Relaxed crystal structures

HgF3 (Cmmm), relaxed in r2SCAN:
{"group": "Cmmm", "cell": {"a": 4.961, "b": 6.394, "c": 4.209}, "sites": [["Hg", "2a", 0, 0, 0], ["F", "2d", 0, 0, 0.5], ["F", "4i", 0, 0.3099, 0]]}

Hg4F9 (P-42m), relaxed in r2SCAN:
{"group": "P-42m", "cell": {"a": 5.586, "c": 5.571}, "sites": [["Hg", "1a", 0, 0, 0], ["Hg", "1d", 0.5, 0.5, 0], ["Hg", "2f", 0.5, 0, 0.5], ["F", "1b", 0.5, 0.5, 0.5], ["F", "4n", 0.252, 0.252, 0.2141], ["F", "4n", 0.2244, 0.2244, 0.7282]]}

Hg4F9 (R-3m), relaxed in r2SCAN:
{"group": "R-3m", "cell": {"a": 8.435, "c": 8.806}, "sites": [["Hg", "3a", 0, 0, 0], ["Hg", "9e", 0.5, 0, 0], ["F", "3b", 0, 0, 0.5], ["F", "6c", 0, 0, 0.2538], ["F", "18h", 0.1565, 0.8435, 0.09]]}
